Relaxed surfaces of HfSi (Pnma)

Miller indices refer to the conventional cell with roughly a = 6.9 Å, b = 3.8 Å, c = 5.2 Å. A slab's termination, or an adsorbate's site, needn't be the most stable one. Unless it was free, the lattice is the bulk crystal's, which may come from another functional.

A (001) slab (8 Hf and 8 Si atoms), relaxed in RPBE:
16
Lattice="3.8168 0 0 0 6.9455 0 0 0 24.2274" pbc="T T F"
Si 2.863 3.694 7.527
Hf 0.954 5.502 7.667
Si 2.863 0.296 8.554
Hf 0.954 2.287 8.829
Hf 2.863 4.722 10.173
Si 0.954 6.652 10.214
Hf 2.863 1.228 11.4
Si 0.954 3.178 11.381
Si 2.863 3.768 12.846
Hf 0.954 5.718 12.827
Si 2.863 0.293 14.014
Hf 0.954 2.224 14.054
Hf 2.863 4.658 15.398
Si 0.954 6.649 15.673
Hf 2.863 1.444 16.56
Si 0.954 3.251 16.7

A (001) slab with H added as an adsorbate (1 H, 16 Hf and 16 Si atoms), relaxed in RPBE with the first 16 atoms held:
33
Lattice="-7.6335 0 0 -3.8168 -6.9455 0 0 0 24.2274" pbc="T T F"
Si -8.588 -3.251 6.277
Si -4.771 -3.251 6.277
Hf -6.679 -1.444 6.417
Hf -2.863 -1.444 6.417
Si -8.588 -6.649 7.304
Si -4.771 -6.649 7.304
Hf -6.679 -4.658 7.579
Hf -2.863 -4.658 7.579
Hf -8.588 -2.224 8.923
Hf -4.771 -2.224 8.923
Si -6.679 -0.293 8.964
Si -2.863 -0.293 8.964
Hf -8.588 -5.718 10.15
Hf -4.771 -5.718 10.15
Si -6.679 -3.768 10.131
Si -2.863 -3.768 10.131
Hf -2.863 -1.227 11.543
Si -8.588 -3.181 11.607
Si -4.771 -3.181 11.607
Hf -6.679 -1.23 11.587
Si -8.599 -6.651 12.769
Si -4.76 -6.651 12.769
Hf -6.679 -4.73 12.814
Hf -2.863 -4.71 12.83
Hf -8.642 -2.294 14.158
Hf -4.716 -2.294 14.158
Si -2.863 -0.308 14.251
Si -6.679 -0.28 14.48
Si -6.679 -3.584 15.348
Hf -8.448 -5.548 15.403
Hf -4.91 -5.548 15.403
Si -2.863 -3.793 15.48
H -6.679 -5.929 16.513

A (001) slab with H added as an adsorbate (1 H, 16 Hf and 16 Si atoms), relaxed in RPBE with the first 16 atoms held:
33
Lattice="-7.6335 0 0 -3.8168 -6.9455 0 0 0 24.2274" pbc="T T F"
Si -8.588 -3.251 6.277
Si -4.771 -3.251 6.277
Hf -6.679 -1.444 6.417
Hf -2.863 -1.444 6.417
Si -8.588 -6.649 7.304
Si -4.771 -6.649 7.304
Hf -6.679 -4.658 7.579
Hf -2.863 -4.658 7.579
Hf -8.588 -2.224 8.923
Hf -4.771 -2.224 8.923
Si -6.679 -0.293 8.964
Si -2.863 -0.293 8.964
Hf -8.588 -5.718 10.15
Hf -4.771 -5.718 10.15
Si -6.679 -3.768 10.131
Si -2.863 -3.768 10.131
Si -8.588 -3.178 11.61
Si -4.771 -3.168 11.611
Hf -6.678 -1.227 11.567
Hf -2.864 -1.227 11.567
Si -8.588 -6.654 12.793
Si -4.771 -6.655 12.758
Hf -6.669 -4.718 12.796
Hf -2.873 -4.718 12.795
Hf -8.588 -2.301 14.159
Hf -4.771 -2.288 14.186
Si -6.696 -0.296 14.366
Si -2.846 -0.296 14.366
Hf -4.771 -5.509 15.322
Si -6.685 -3.728 15.435
Si -2.856 -3.729 15.435
Hf -8.588 -5.599 15.453
H -8.584 -6.729 16.965

A (001) slab with H added as an adsorbate (1 H, 16 Hf and 16 Si atoms), relaxed in RPBE with the first 16 atoms held:
33
Lattice="-7.6335 0 0 -3.8168 -6.9455 0 0 0 24.2274" pbc="T T F"
Si -8.588 -3.251 6.277
Si -4.771 -3.251 6.277
Hf -6.679 -1.444 6.417
Hf -2.863 -1.444 6.417
Si -8.588 -6.649 7.304
Si -4.771 -6.649 7.304
Hf -6.679 -4.658 7.579
Hf -2.863 -4.658 7.579
Hf -8.588 -2.224 8.923
Hf -4.771 -2.224 8.923
Si -6.679 -0.293 8.964
Si -2.863 -0.293 8.964
Hf -8.588 -5.718 10.15
Hf -4.771 -5.718 10.15
Si -6.679 -3.768 10.131
Si -2.863 -3.768 10.131
Si -8.586 -3.181 11.602
Si -4.772 -3.181 11.602
Hf -6.679 -1.228 11.561
Hf -2.862 -1.235 11.59
Si -8.579 -6.653 12.76
Si -4.779 -6.653 12.759
Hf -6.679 -4.72 12.823
Hf -2.862 -4.724 12.809
Hf -8.537 -2.275 14.149
Hf -4.821 -2.275 14.149
Si -6.679 -0.274 14.351
Si -2.862 -0.304 14.491
Hf -8.625 -5.503 15.323
Hf -4.733 -5.503 15.322
Si -2.862 -3.58 15.356
Si -6.679 -3.722 15.473
H -2.862 -5.066 16.381
